Relaxed structures from a DFT study of these cases:
- a 2-atom Cu cluster on monolayer MoS2
- a single Cu adatom on monolayer MoS2
- a 3-atom Cu cluster on monolayer MoS2
- a 4-atom Cu cluster on monolayer MoS2
- a 5-atom Cu cluster on monolayer MoS2
- a 6-atom Cu cluster on monolayer MoS2

They can include metastable forms and reference structures, such as a clean host or a free molecule. Learned potentials proposed many of the starting structures, and made any amorphous part.

A slab (CuMo16S32, net moment 1 μB), relaxed in r2SCAN+rVV10:
49
Lattice="12.6896 0 0 6.3448 10.9895 0 0 0 21.6" pbc="T T F"
S 1.585 0.916 1.987
S 4.759 0.916 1.982
S 7.932 0.916 1.986
S 11.103 0.927 2.007
S 3.172 3.665 1.986
S 6.346 3.664 1.986
S 9.525 3.668 2.02
S 12.684 3.668 2.021
S 4.759 6.41 1.997
S 7.941 6.405 2.008
S 11.105 6.403 2.021
S 14.267 6.406 2.007
S 6.346 9.159 1.997
S 9.517 9.157 1.987
S 12.691 9.157 1.986
S 15.862 9.159 1.998
Mo 3.172 0 3.539
Mo 6.344 0 3.539
Mo 1.598 2.738 3.538
Mo 4.758 2.747 3.539
Mo 7.917 2.74 3.538
Mo 11.101 8.257 3.538
Mo 0.003 0.002 3.552
Mo 9.513 0.003 3.552
Mo 11.104 2.748 3.581
Mo 3.171 5.491 3.552
Mo 6.345 5.49 3.552
Mo 9.518 5.495 3.581
Mo 12.689 5.495 3.581
Mo 4.758 8.242 3.551
Mo 7.934 8.244 3.552
Mo 14.271 8.243 3.552
S 1.596 0.909 5.103
S 4.758 0.916 5.091
S 7.921 0.912 5.102
S 11.104 0.902 5.117
S 3.181 3.656 5.1
S 6.337 3.657 5.102
S 4.759 6.409 5.104
S 7.919 6.418 5.117
S 14.288 6.418 5.118
S 6.347 9.159 5.105
S 9.516 9.17 5.104
S 12.688 9.169 5.1
S 15.861 9.159 5.104
S 9.506 3.657 5.161
S 12.703 3.655 5.161
S 11.103 6.426 5.161
Cu 11.106 4.582 6.497

A slab (CuMo16S32, net moment 1 μB), relaxed in r2SCAN+rVV10:
49
Lattice="12.6896 0 0 6.3448 10.9895 0 0 0 21.6" pbc="T T F"
S 1.587 0.922 1.994
S 4.761 0.917 1.991
S 7.93 0.916 1.99
S 11.102 0.922 1.993
S 3.174 3.662 1.995
S 6.345 3.662 1.99
S 9.515 3.662 1.995
S 12.689 3.67 2.014
S 4.755 6.407 1.993
S 7.935 6.407 1.993
S 11.109 6.407 2.014
S 14.269 6.407 2.014
S 6.345 9.158 1.991
S 9.523 9.156 1.994
S 12.69 9.159 1.995
S 15.857 9.156 1.993
Mo 0 0.001 3.548
Mo 3.174 0.001 3.547
Mo 6.345 0.003 3.549
Mo 9.516 0.001 3.547
Mo 4.762 2.746 3.549
Mo 7.927 2.745 3.549
Mo 6.345 5.494 3.547
Mo 4.758 8.242 3.548
Mo 7.932 8.242 3.549
Mo 1.6 2.748 3.556
Mo 11.089 2.747 3.556
Mo 3.18 5.483 3.556
Mo 9.51 5.482 3.556
Mo 12.69 5.495 3.566
Mo 11.111 8.254 3.556
Mo 14.269 8.255 3.556
S 1.589 0.908 5.104
S 4.76 0.917 5.104
S 7.93 0.917 5.105
S 11.1 0.907 5.105
S 3.186 3.656 5.118
S 6.345 3.662 5.105
S 9.502 3.655 5.118
S 4.768 6.412 5.105
S 7.922 6.412 5.105
S 6.345 9.158 5.103
S 9.512 9.165 5.105
S 12.69 9.174 5.118
S 15.868 9.165 5.105
S 12.689 3.613 5.159
S 11.059 6.435 5.159
S 14.319 6.436 5.158
Cu 12.69 5.495 6.355

A slab (CuMo16S32, net moment 1 μB), relaxed in PBEsol:
49
Lattice="12.5632 0 0 6.2816 10.8801 0 0 0 21.3849" pbc="T T F"
S 4.713 0.907 1.947
S 7.85 0.908 1.948
S 6.282 3.624 1.948
S 1.572 0.915 1.955
S 10.992 0.916 1.955
S 3.137 3.628 1.96
S 9.426 3.629 1.96
S 12.564 3.644 1.979
S 4.704 6.341 1.955
S 7.859 6.341 1.955
S 11.008 6.338 1.979
S 14.119 6.338 1.98
S 6.282 9.067 1.952
S 9.431 9.064 1.955
S 12.563 9.063 1.96
S 15.695 9.063 1.955
Mo 0 0.002 3.511
Mo 3.143 0.001 3.508
Mo 6.281 0.004 3.509
Mo 9.42 0.002 3.507
Mo 1.58 2.721 3.524
Mo 4.714 2.718 3.508
Mo 7.849 2.719 3.509
Mo 10.983 2.721 3.523
Mo 3.145 5.431 3.524
Mo 6.282 5.437 3.507
Mo 9.419 5.431 3.524
Mo 12.563 5.44 3.546
Mo 4.71 8.159 3.51
Mo 7.853 8.159 3.51
Mo 10.998 8.168 3.524
Mo 14.127 8.168 3.524
S 1.575 0.894 5.072
S 4.713 0.908 5.069
S 7.849 0.908 5.068
S 10.988 0.895 5.071
S 3.156 3.617 5.084
S 6.281 3.624 5.068
S 9.408 3.618 5.084
S 12.563 3.572 5.133
S 4.724 6.348 5.071
S 7.839 6.349 5.071
S 10.945 6.375 5.133
S 14.181 6.374 5.133
S 6.282 9.067 5.067
S 9.414 9.077 5.071
S 12.563 9.085 5.084
S 15.712 9.077 5.071
Cu 12.563 5.44 6.32

A slab (CuMo16S32, net moment 1 μB), relaxed in rev-vdW-DF2:
49
Lattice="12.6803 0 0 6.3402 10.9815 0 0 0 21.5842" pbc="T T F"
S 1.585 0.922 1.98
S 4.756 0.915 1.973
S 7.923 0.918 1.973
S 11.096 0.921 1.979
S 3.167 3.663 1.982
S 6.342 3.658 1.973
S 9.511 3.661 1.983
S 12.681 3.671 2
S 4.748 6.402 1.979
S 7.931 6.402 1.979
S 11.104 6.401 2
S 14.257 6.402 2.001
S 9.516 9.149 1.979
S 12.681 9.148 1.983
S 15.843 9.147 1.979
S 6.34 9.152 1.977
Mo 0 0.001 3.547
Mo 3.172 0.001 3.543
Mo 6.34 0.004 3.542
Mo 9.508 0.001 3.541
Mo 4.759 2.743 3.541
Mo 7.922 2.743 3.546
Mo 6.34 5.488 3.542
Mo 4.754 8.236 3.545
Mo 7.926 8.236 3.546
Mo 1.593 2.746 3.556
Mo 11.087 2.746 3.554
Mo 3.174 5.483 3.556
Mo 9.507 5.483 3.555
Mo 12.68 5.491 3.571
Mo 11.1 8.243 3.555
Mo 14.261 8.243 3.557
S 1.589 0.905 5.116
S 4.758 0.918 5.111
S 7.923 0.914 5.112
S 11.09 0.906 5.115
S 3.185 3.652 5.126
S 6.338 3.658 5.112
S 9.499 3.653 5.126
S 4.766 6.408 5.115
S 7.914 6.407 5.115
S 6.34 9.151 5.112
S 9.504 9.159 5.115
S 12.679 9.167 5.126
S 15.858 9.161 5.115
S 12.679 3.612 5.166
S 11.054 6.43 5.166
S 14.307 6.429 5.167
Cu 12.68 5.49 6.434

A slab (Cu2Mo16S32), relaxed in r2SCAN+rVV10:
50
Lattice="12.6896 0 0 6.3448 10.9895 0 0 0 21.6" pbc="T T F"
S 1.579 0.901 1.985
S 4.76 0.906 1.974
S 7.94 0.902 1.985
S 11.104 0.931 2.044
S 3.173 3.67 1.966
S 6.344 3.67 1.965
S 9.538 3.667 2.007
S 12.67 3.667 2.008
S 4.758 6.424 1.994
S 7.944 6.412 2.002
S 11.105 6.401 2.028
S 14.262 6.412 2.004
S 9.518 9.147 1.991
S 12.688 9.15 1.993
S 6.345 9.168 2.011
S 15.86 9.169 2.013
Mo 1.6 2.739 3.515
Mo 4.759 2.746 3.518
Mo 7.916 2.741 3.514
Mo 3.171 5.493 3.541
Mo 6.344 5.493 3.541
Mo 11.102 8.254 3.55
Mo 9.521 10.985 3.536
Mo 12.688 10.986 3.538
Mo 0.016 0.004 3.575
Mo 9.502 0.006 3.575
Mo 11.103 2.763 3.592
Mo 9.512 5.488 3.578
Mo 12.695 5.487 3.58
Mo 7.935 8.245 3.558
Mo 14.269 8.244 3.559
Mo 17.448 8.247 3.562
S 1.615 0.922 5.104
S 4.758 0.922 5.082
S 7.905 0.928 5.104
S 3.184 3.654 5.082
S 6.333 3.654 5.083
S 9.454 3.67 5.142
S 12.754 3.668 5.143
S 4.758 6.402 5.098
S 7.912 6.414 5.116
S 14.294 6.413 5.117
S 6.353 9.153 5.117
S 9.52 9.17 5.111
S 12.683 9.169 5.109
S 15.854 9.153 5.116
S 11.105 0.887 5.174
S 11.101 6.402 5.16
Cu 11.104 2.764 6.49
Cu 11.105 5.036 6.947

A slab (Cu2Mo16S32), relaxed in r2SCAN+rVV10:
50
Lattice="12.6896 0 0 6.3448 10.9895 0 0 0 21.6" pbc="T T F"
S 1.582 0.921 1.991
S 4.757 0.908 1.984
S 7.934 0.918 2.003
S 11.098 0.916 1.995
S 3.161 3.667 1.99
S 6.351 3.68 2.015
S 9.512 3.668 2.007
S 12.69 3.667 1.996
S 4.779 6.4 2.018
S 7.921 6.397 2.016
S 11.103 6.405 2.003
S 14.278 6.411 2.003
S 6.337 9.164 1.99
S 9.523 9.163 1.984
S 12.694 9.157 1.999
S 15.864 9.155 2.003
Mo 3.17 0.001 3.545
Mo 12.686 0.005 3.548
Mo 4.746 2.739 3.529
Mo 11.105 2.746 3.549
Mo 7.931 8.257 3.53
Mo 6.343 0 3.552
Mo 7.932 2.743 3.564
Mo 14.27 2.748 3.552
Mo 3.175 5.491 3.554
Mo 6.347 5.493 3.598
Mo 9.52 5.496 3.566
Mo 12.691 5.493 3.558
Mo 4.763 8.242 3.556
Mo 11.102 8.242 3.55
Mo 14.278 8.241 3.558
Mo 15.864 10.987 3.557
S 1.584 0.916 5.101
S 4.752 0.917 5.1
S 7.931 0.906 5.115
S 11.106 0.919 5.109
S 6.323 3.623 5.126
S 3.172 3.656 5.105
S 9.526 3.656 5.119
S 12.686 3.66 5.109
S 4.748 6.416 5.135
S 7.954 6.45 5.127
S 11.112 6.417 5.115
S 14.281 6.408 5.111
S 6.351 9.166 5.105
S 9.515 9.163 5.099
S 12.687 9.158 5.105
S 15.866 9.156 5.112
Cu 6.372 4.194 7.229
Cu 7.489 6.121 7.231

A slab (Cu2Mo16S32), relaxed in r2SCAN+rVV10:
50
Lattice="12.6896 0 0 6.3448 10.9895 0 0 0 21.6" pbc="T T F"
S 1.579 0.914 1.962
S 4.776 0.917 1.984
S 7.921 0.911 2.012
S 11.091 0.909 1.991
S 3.182 3.668 1.974
S 6.351 3.669 1.992
S 9.509 3.674 2.002
S 12.684 3.659 1.962
S 4.767 6.413 1.991
S 7.939 6.415 2.025
S 11.091 6.427 2.008
S 14.286 6.425 1.984
S 6.35 9.146 2.001
S 9.525 9.139 2.007
S 12.678 9.151 2.044
S 15.853 9.151 2.012
Mo 0.001 0.001 3.539
Mo 3.171 0.018 3.513
Mo 1.586 2.748 3.518
Mo 11.104 2.748 3.539
Mo 4.761 2.752 3.538
Mo 3.178 5.495 3.538
Mo 6.336 5.49 3.549
Mo 12.705 5.484 3.513
Mo 6.332 0.009 3.576
Mo 7.926 2.751 3.558
Mo 9.524 5.494 3.578
Mo 4.759 8.236 3.558
Mo 7.933 8.249 3.578
Mo 11.092 8.236 3.592
Mo 14.277 8.226 3.576
Mo 15.858 10.987 3.561
S 1.587 0.93 5.083
S 4.737 0.934 5.106
S 7.932 0.925 5.118
S 11.111 0.92 5.099
S 9.524 3.645 5.118
S 3.167 3.66 5.082
S 6.333 3.662 5.111
S 12.702 3.656 5.083
S 11.132 6.349 5.143
S 4.752 6.401 5.111
S 14.281 6.383 5.106
S 6.332 9.173 5.117
S 9.478 9.213 5.142
S 15.871 9.154 5.117
S 7.941 6.416 5.166
S 12.716 9.173 5.181
Cu 11.086 8.228 6.467
Cu 9.113 7.111 6.956

A slab (Cu2Mo16S32), relaxed in r2SCAN+rVV10:
50
Lattice="12.6896 0 0 6.3448 10.9895 0 0 0 21.6" pbc="T T F"
S 1.585 0.923 1.99
S 4.76 0.923 1.99
S 7.932 0.916 1.986
S 11.103 0.916 1.986
S 3.172 3.686 2.031
S 6.342 3.665 1.996
S 9.517 3.662 1.986
S 12.692 3.665 1.996
S 4.739 6.399 2.031
S 7.925 6.407 1.99
S 11.109 6.407 1.99
S 14.295 6.399 2.031
S 6.339 9.155 1.99
S 9.517 9.158 1.989
S 12.696 9.155 1.99
S 15.862 9.155 1.996
Mo 3.173 0.002 3.544
Mo 6.346 0.001 3.543
Mo 9.517 0.003 3.544
Mo 12.689 0.001 3.543
Mo 7.934 2.746 3.545
Mo 11.101 2.746 3.544
Mo 9.517 5.494 3.543
Mo 7.93 8.242 3.545
Mo 11.105 8.242 3.544
Mo 4.768 2.744 3.557
Mo 14.266 2.744 3.557
Mo 3.173 5.495 3.612
Mo 6.353 5.488 3.557
Mo 12.682 5.488 3.557
Mo 14.278 8.252 3.557
Mo 17.446 8.252 3.557
S 1.582 0.904 5.104
S 4.763 0.904 5.104
S 7.933 0.917 5.1
S 11.102 0.917 5.1
S 6.358 3.656 5.113
S 9.517 3.661 5.1
S 12.677 3.656 5.113
S 7.943 6.413 5.104
S 11.091 6.413 5.104
S 6.353 9.168 5.104
S 9.517 9.158 5.097
S 12.682 9.167 5.104
S 15.862 9.173 5.113
S 3.173 3.592 5.158
S 4.821 6.447 5.158
S 14.214 6.447 5.158
Cu 3.173 5.496 6.387
Cu 15.869 5.51 8.611

A slab (Cu2Mo16S32), relaxed in PBEsol:
50
Lattice="12.5632 0 0 6.2816 10.8801 0 0 0 21.3849" pbc="T T F"
S 1.565 0.903 1.922
S 4.729 0.906 1.946
S 3.15 3.632 1.932
S 12.557 3.624 1.922
S 14.142 6.363 1.946
S 7.841 0.901 1.972
S 10.98 0.899 1.95
S 6.288 3.634 1.951
S 9.414 3.641 1.962
S 4.721 6.349 1.951
S 7.863 6.353 1.988
S 10.978 6.37 1.978
S 9.435 9.043 1.978
S 6.29 9.052 1.962
S 12.546 9.057 2.011
S 15.694 9.06 1.972
Mo 0.001 0 3.501
Mo 3.139 0.017 3.479
Mo 6.269 0.009 3.541
Mo 1.57 2.72 3.479
Mo 4.713 2.724 3.499
Mo 7.847 2.724 3.52
Mo 10.994 2.721 3.501
Mo 3.146 5.44 3.499
Mo 6.274 5.436 3.514
Mo 9.428 5.439 3.546
Mo 12.577 5.43 3.479
Mo 14.136 8.144 3.541
Mo 4.712 8.154 3.52
Mo 7.854 8.166 3.546
Mo 15.7 10.878 3.523
Mo 10.981 8.154 3.572
S 1.57 0.922 5.048
S 3.134 3.623 5.046
S 12.576 3.618 5.048
S 4.688 0.928 5.073
S 7.855 0.919 5.083
S 11.001 0.912 5.063
S 6.269 3.624 5.076
S 9.43 3.605 5.083
S 4.703 6.337 5.075
S 11.022 6.274 5.119
S 14.14 6.316 5.073
S 7.859 6.351 5.133
S 6.266 9.084 5.084
S 9.374 9.128 5.119
S 15.716 9.064 5.083
S 12.605 9.091 5.151
Cu 11.001 8.163 6.414
Cu 9.039 7.038 6.905

A slab (Cu2Mo16S32), relaxed in rev-vdW-DF2:
50
Lattice="12.6803 0 0 6.3402 10.9815 0 0 0 21.5842" pbc="T T F"
S 1.576 0.912 1.946
S 12.673 3.654 1.946
S 4.775 0.917 1.969
S 7.915 0.909 2
S 11.082 0.907 1.979
S 3.181 3.666 1.959
S 6.349 3.668 1.979
S 9.501 3.671 1.989
S 4.766 6.409 1.979
S 7.934 6.411 2.01
S 11.082 6.421 1.99
S 14.277 6.422 1.969
S 6.345 9.138 1.989
S 9.516 9.132 1.99
S 12.668 9.144 2.029
S 15.84 9.145 2
Mo 0.001 0 3.537
Mo 3.169 0.019 3.507
Mo 1.585 2.745 3.513
Mo 11.096 2.746 3.537
Mo 4.759 2.751 3.536
Mo 3.176 5.491 3.535
Mo 6.336 5.488 3.549
Mo 12.696 5.48 3.507
Mo 6.326 0.007 3.575
Mo 7.92 2.749 3.558
Mo 9.516 5.49 3.577
Mo 4.755 8.23 3.557
Mo 7.928 8.241 3.577
Mo 11.082 8.229 3.59
Mo 14.264 8.22 3.575
Mo 15.845 10.978 3.561
S 1.587 0.929 5.091
S 4.732 0.934 5.115
S 7.925 0.923 5.13
S 11.103 0.919 5.11
S 9.518 3.643 5.128
S 3.164 3.657 5.091
S 6.33 3.661 5.122
S 12.694 3.655 5.091
S 11.129 6.345 5.137
S 4.749 6.396 5.122
S 14.27 6.376 5.115
S 15.857 9.147 5.13
S 6.329 9.167 5.128
S 9.474 9.211 5.138
S 7.943 6.416 5.182
S 12.697 9.161 5.189
Cu 11.071 8.22 6.552
Cu 9.097 7.072 7.08

A slab (Cu2Mo16S32), relaxed in PBEsol:
50
Lattice="12.5632 0 0 6.2816 10.8801 0 0 0 21.3849" pbc="T T F"
S 7.852 0.907 1.946
S 10.992 0.907 1.945
S 9.422 3.626 1.945
S 9.422 9.066 1.948
S 1.57 0.915 1.951
S 4.712 0.915 1.951
S 6.278 3.629 1.958
S 12.568 3.629 1.958
S 3.141 3.654 1.999
S 4.688 6.333 1.999
S 7.845 6.342 1.951
S 11 6.342 1.951
S 14.157 6.333 1.999
S 6.274 9.063 1.951
S 12.571 9.063 1.951
S 15.704 9.062 1.958
Mo 3.141 0.001 3.507
Mo 6.283 0.001 3.506
Mo 9.422 0.004 3.507
Mo 12.562 0.001 3.505
Mo 4.721 2.717 3.523
Mo 7.855 2.718 3.507
Mo 10.99 2.718 3.506
Mo 14.124 2.717 3.524
Mo 6.289 5.433 3.523
Mo 9.422 5.439 3.505
Mo 12.555 5.433 3.524
Mo 7.851 8.159 3.507
Mo 10.994 8.159 3.507
Mo 14.136 8.17 3.523
Mo 17.273 8.17 3.523
Mo 3.141 5.44 3.588
S 1.566 0.892 5.071
S 4.715 0.893 5.071
S 7.854 0.908 5.065
S 10.991 0.908 5.065
S 3.141 3.545 5.13
S 6.297 3.618 5.081
S 9.423 3.625 5.065
S 12.547 3.618 5.081
S 7.867 6.35 5.071
S 4.782 6.388 5.13
S 10.978 6.35 5.071
S 14.063 6.388 5.13
S 6.292 9.078 5.071
S 9.423 9.067 5.063
S 12.553 9.077 5.071
S 15.704 9.084 5.08
Cu 3.141 5.44 6.345
Cu 3.145 5.447 8.569

A slab (Cu2Mo16S32), relaxed in rev-vdW-DF2:
50
Lattice="12.6803 0 0 6.3402 10.9815 0 0 0 21.5842" pbc="T T F"
S 1.585 0.922 1.976
S 4.755 0.922 1.976
S 7.926 0.915 1.971
S 11.095 0.915 1.971
S 3.17 3.685 2.019
S 6.338 3.662 1.981
S 9.51 3.66 1.971
S 12.683 3.662 1.981
S 4.734 6.394 2.019
S 7.919 6.402 1.976
S 11.101 6.402 1.976
S 14.287 6.394 2.019
S 6.334 9.148 1.976
S 12.686 9.148 1.976
S 15.851 9.148 1.981
S 9.51 9.151 1.975
Mo 3.17 0.002 3.542
Mo 6.341 0.001 3.54
Mo 9.51 0.003 3.541
Mo 12.679 0.001 3.54
Mo 7.928 2.744 3.541
Mo 11.092 2.744 3.541
Mo 9.51 5.489 3.54
Mo 7.924 8.235 3.542
Mo 11.097 8.235 3.542
Mo 4.765 2.742 3.555
Mo 14.256 2.742 3.555
Mo 3.17 5.491 3.616
Mo 6.348 5.484 3.554
Mo 12.672 5.484 3.555
Mo 14.267 8.246 3.554
Mo 17.434 8.246 3.554
S 1.581 0.903 5.114
S 4.76 0.903 5.114
S 7.927 0.916 5.109
S 11.094 0.916 5.109
S 6.354 3.653 5.123
S 9.51 3.659 5.109
S 12.667 3.653 5.123
S 7.938 6.408 5.114
S 11.082 6.408 5.114
S 6.348 9.161 5.114
S 9.51 9.151 5.107
S 12.672 9.161 5.114
S 15.851 9.167 5.123
S 3.17 3.585 5.165
S 4.82 6.444 5.165
S 14.2 6.444 5.165
Cu 3.17 5.491 6.447
Cu 3.173 5.487 8.697

A slab (Cu3Mo16S32, net moment 1 μB), relaxed in r2SCAN+rVV10:
51
Lattice="12.6896 0 0 6.3448 10.9895 0 0 0 21.6" pbc="T T F"
S 1.585 0.915 2.013
S 4.764 0.916 1.992
S 7.932 0.917 1.998
S 11.1 0.913 2.001
S 3.175 3.667 1.992
S 6.352 3.667 1.999
S 9.525 3.665 2.001
S 12.683 3.669 1.997
S 4.761 6.411 1.998
S 7.937 6.416 2.001
S 11.104 6.411 1.999
S 14.274 6.411 1.995
S 9.519 9.149 1.997
S 6.341 9.156 2.001
S 12.69 9.156 1.995
S 15.864 9.159 1.995
Mo 4.761 2.749 3.55
Mo 14.273 2.773 3.548
Mo 14.274 8.241 3.549
Mo 9.538 10.974 3.548
Mo 7.935 2.748 3.556
Mo 11.107 2.748 3.551
Mo 6.347 5.498 3.555
Mo 9.518 5.495 3.557
Mo 12.688 5.498 3.555
Mo 15.861 5.497 3.551
Mo 7.934 8.245 3.551
Mo 11.106 8.239 3.555
Mo 17.441 8.241 3.558
Mo 12.691 10.987 3.551
Mo 15.857 10.984 3.558
Mo 19.01 10.975 3.558
S 1.622 0.936 5.091
S 4.766 0.916 5.106
S 7.924 0.917 5.109
S 3.176 3.669 5.106
S 6.348 3.665 5.107
S 9.518 3.664 5.115
S 12.688 3.671 5.113
S 4.756 6.404 5.109
S 7.932 6.41 5.115
S 11.105 6.412 5.11
S 14.277 6.414 5.108
S 9.523 9.152 5.113
S 12.693 9.157 5.108
S 15.862 9.158 5.118
S 11.077 0.884 5.153
S 6.304 9.151 5.153
Cu 18.305 10.568 6.824
Cu 1.299 0.745 7.198
Cu 0.082 0.038 8.966

A slab (Cu3Mo16S32, net moment 1 μB), relaxed in r2SCAN+rVV10:
51
Lattice="12.6896 0 0 6.3448 10.9895 0 0 0 21.6" pbc="T T F"
S 1.589 0.913 1.995
S 4.761 0.922 2.004
S 7.919 0.908 2.023
S 11.106 0.913 1.989
S 3.177 3.664 2.002
S 6.339 3.663 1.993
S 9.517 3.666 1.987
S 12.692 3.664 1.997
S 4.758 6.41 1.995
S 7.929 6.41 1.993
S 11.102 6.413 1.992
S 14.279 6.414 2.001
S 6.343 9.157 1.994
S 9.52 9.161 1.998
S 12.696 9.161 2.009
S 15.861 9.153 1.991
Mo 12.688 0 3.549
Mo 11.101 2.746 3.548
Mo 7.93 2.772 3.545
Mo 9.517 5.493 3.548
Mo 7.926 8.24 3.549
Mo 11.102 8.236 3.55
Mo 15.883 10.973 3.546
Mo 3.171 0.004 3.553
Mo 1.587 2.745 3.554
Mo 4.761 2.755 3.564
Mo 3.177 5.498 3.557
Mo 6.343 5.496 3.551
Mo 12.688 5.496 3.553
Mo 4.759 8.241 3.552
Mo 14.289 8.241 3.562
Mo 12.664 10.982 3.583
S 1.58 0.914 5.112
S 4.721 0.937 5.141
S 7.964 0.936 5.113
S 11.108 0.915 5.107
S 3.168 3.668 5.116
S 6.351 3.672 5.12
S 9.52 3.669 5.106
S 12.687 3.662 5.105
S 4.763 6.413 5.112
S 7.931 6.411 5.104
S 11.098 6.405 5.11
S 14.278 6.406 5.114
S 12.687 9.115 5.135
S 6.345 9.157 5.105
S 9.508 9.151 5.112
S 15.872 9.159 5.122
Cu 7.561 0.678 7.224
Cu 12.789 9.662 7.247
Cu 5.256 0.717 7.252

A slab (Cu3Mo16S32, net moment 1 μB), relaxed in r2SCAN+rVV10:
51
Lattice="12.6896 0 0 6.3448 10.9895 0 0 0 21.6" pbc="T T F"
S 1.581 0.919 2.007
S 4.775 0.937 1.989
S 7.942 0.919 1.999
S 11.099 0.91 1.993
S 12.697 3.649 2.021
S 3.161 3.658 2.031
S 6.332 3.655 2.016
S 9.513 3.653 1.996
S 4.752 6.407 2.009
S 7.918 6.4 1.994
S 11.095 6.41 1.968
S 14.292 6.414 1.986
S 9.517 9.143 1.962
S 6.336 9.165 2
S 12.7 9.163 1.98
S 15.867 9.168 2
Mo 6.352 0.001 3.544
Mo 11.085 2.721 3.55
Mo 9.52 5.499 3.543
Mo 12.686 5.531 3.524
Mo 7.935 8.238 3.539
Mo 11.104 8.239 3.525
Mo 14.278 8.246 3.545
Mo 9.546 10.965 3.513
Mo 9.518 0.007 3.562
Mo 12.671 0.011 3.558
Mo 1.601 2.736 3.592
Mo 4.75 2.744 3.579
Mo 7.929 2.744 3.562
Mo 6.337 5.491 3.564
Mo 15.852 5.5 3.572
Mo 17.445 8.243 3.559
S 1.639 0.838 5.097
S 4.764 0.891 5.107
S 7.924 0.911 5.116
S 6.348 3.663 5.124
S 9.516 3.667 5.112
S 12.668 3.732 5.139
S 4.759 6.418 5.122
S 7.935 6.413 5.102
S 11.101 6.427 5.09
S 14.261 6.426 5.11
S 9.53 9.146 5.085
S 6.349 9.155 5.105
S 12.685 9.156 5.091
S 15.856 9.157 5.112
S 11.112 0.93 5.173
S 3.159 3.688 5.19
Cu 12.08 2.212 6.843
Cu 14.232 3.363 6.783
Cu 1.383 1.113 7.301

A slab (Cu3Mo16S32, net moment 1 μB), relaxed in r2SCAN+rVV10:
51
Lattice="12.6896 0 0 6.3448 10.9895 0 0 0 21.6" pbc="T T F"
S 1.574 0.909 2.032
S 4.751 0.909 2.005
S 7.931 0.907 1.992
S 11.111 0.908 2.015
S 3.163 3.66 2.005
S 6.335 3.658 1.99
S 9.514 3.666 1.974
S 12.704 3.665 1.993
S 4.751 6.415 1.992
S 7.932 6.407 1.974
S 11.112 6.416 1.987
S 14.277 6.421 2.003
S 6.342 9.168 2.015
S 9.526 9.169 1.993
S 12.699 9.153 2.003
S 15.85 9.151 1.977
Mo 7.933 2.755 3.54
Mo 11.099 2.778 3.536
Mo 6.353 5.493 3.54
Mo 9.517 5.495 3.532
Mo 7.956 8.223 3.536
Mo 17.416 8.256 3.546
Mo 15.857 10.955 3.546
Mo 0 0 3.588
Mo 4.753 2.744 3.556
Mo 14.27 2.753 3.573
Mo 12.69 5.497 3.551
Mo 15.859 5.496 3.554
Mo 11.105 8.242 3.551
Mo 14.285 8.247 3.568
Mo 9.519 10.982 3.573
Mo 12.689 10.987 3.554
S 4.77 0.916 5.118
S 7.93 0.917 5.1
S 11.047 0.975 5.124
S 3.178 3.673 5.118
S 6.348 3.665 5.098
S 9.51 3.679 5.094
S 12.679 3.675 5.113
S 4.759 6.41 5.1
S 7.941 6.397 5.094
S 11.098 6.408 5.1
S 14.273 6.405 5.115
S 6.368 9.079 5.124
S 9.522 9.143 5.113
S 12.684 9.159 5.115
S 1.612 0.931 5.179
S 15.886 9.172 5.163
Cu 18.992 10.964 6.433
Cu 16.923 9.775 7.017
Cu 18.356 10.6 8.612

A slab (Cu3Mo16S32, net moment 1 μB), relaxed in r2SCAN+rVV10:
51
Lattice="12.6896 0 0 6.3448 10.9895 0 0 0 21.6" pbc="T T F"
S 1.584 0.916 2
S 4.749 0.921 1.996
S 7.953 0.934 1.963
S 11.113 0.92 1.981
S 3.171 3.665 2
S 6.337 3.668 2.023
S 9.507 3.674 2.005
S 12.69 3.663 1.993
S 4.773 6.404 2.003
S 7.919 6.417 2.031
S 11.089 6.414 2.005
S 14.277 6.4 1.981
S 6.357 9.148 2.003
S 12.685 9.13 1.963
S 9.509 9.163 2.022
S 15.876 9.15 1.976
Mo 9.524 0.001 3.526
Mo 1.591 2.746 3.549
Mo 11.097 2.749 3.547
Mo 12.686 5.499 3.547
Mo 15.863 5.506 3.549
Mo 14.279 8.236 3.526
Mo 12.737 10.962 3.494
Mo 19.024 10.981 3.549
Mo 3.148 0.001 3.561
Mo 7.934 2.738 3.561
Mo 4.745 2.768 3.562
Mo 6.333 5.495 3.586
Mo 9.513 5.497 3.573
Mo 4.762 8.241 3.551
Mo 11.113 8.245 3.561
Mo 7.925 8.252 3.586
S 1.53 0.933 5.143
S 4.855 0.86 5.071
S 7.948 0.893 5.087
S 11.091 0.913 5.096
S 3.13 3.704 5.144
S 9.521 3.657 5.117
S 12.68 3.668 5.098
S 4.744 6.424 5.123
S 7.93 6.411 5.135
S 11.111 6.411 5.117
S 14.272 6.423 5.096
S 6.326 9.164 5.123
S 12.718 9.155 5.087
S 15.858 9.16 5.087
S 6.345 3.657 5.179
S 9.523 9.161 5.179
Cu 3.204 0.182 6.489
Cu 4.614 2.627 6.49
Cu 3.729 1.508 8.316
